Crystal record: LiZr4TiGe4 (P4/m)

This crystal was built from ScZr4TiSi4 (P4/m; itself a constructed crystal) by replacing Si by Ge, then replacing Sc by Li.

How was it computed?
Our DFT code relaxed the cell in r2SCAN, with our DFT code's soft PAW datasets, plane waves to 500 eV, Gaussian smearing of 0.1 eV. A copy was also relaxed with the hybrid HISS+SOC (our DFT code), PBEsol (our DFT code) and the machine-learned potential SevenNet-l3i5.

Computing times, on virtual CPUs of a shared AMD EPYC server
Method | k-points | One run
r2SCAN (our DFT code) | 5×5×9 | 64 s on 1 CPU
PBEsol (our DFT code) | 5×5×9 | 42 s on 1 CPU
rMS-RPBEl (VASP) | 5×5×9 | not given
revTPSS (VASP) | 5×5×9 | not given
HISS+SOC (our DFT code) | 5×5×9 | 3.6 min on 16 CPUs
SevenNet-l3i5 | n/a | under 1 s on 1 CPU
One run is the wall time to compute the 10-atom cell from scratch, at fixed geometry with those k-points, plus any analysis of its bands, orbitals and charges, which differs between methods.

HISS+SOC tends to make a metal's bands too wide and its moments too large, so a GGA is often nearer to measurement. HISS is a doubly range-separated hybrid on PBE, with exact exchange only at middle range. The density of states is a broadened average over interpolated bands, and can be 20% or more from the value at the Fermi level itself.

Where are the atoms?
The crystal is tetragonal (P4/m). Its primitive cell in extended XYZ format, in Å:
10
Lattice="6.9258 0 0 0 6.9258 0 0 0 3.841" pbc="T T T"
Ge 0.927 4.327 0
Ge 5.999 2.599 0
Ge 2.599 0.927 0
Ge 4.327 5.999 0
Li 0 0 0
Ti 3.463 3.463 0
Zr 1.194 2.259 1.921
Zr 5.731 4.667 1.921
Zr 4.667 1.194 1.921
Zr 2.259 5.731 1.921

What does the calculation predict?
Property | r2SCAN | HISS+SOC | PBEsol | SevenNet-l3i5
Formation energy (eV/atom) | −0.783 | n/a | −0.785 | −0.726
Volume per atom (Å³) | 18.42 | 18.11 | 17.96 | 18.84
Bulk modulus (GPa) | 120 | n/a | 122 | 114
Density of states at E_F (states/eV per atom) | 0.44 | 0.27 | 0.51 | n/a
Shear modulus (GPa) | 85 | n/a | 85 | 51
Debye temperature from elasticity (K) | 453 | n/a | 451 | 356
Highest phonon at Γ (cm⁻¹) | n/a | n/a | 377 | 309

It has no band gap in r2SCAN, and the states at the Fermi level are mainly Zr d and Ti d. It has none in HISS+SOC either.

What is known of its stability?
At 0 K, PBEsol finds no imaginary vibration at the zone centre.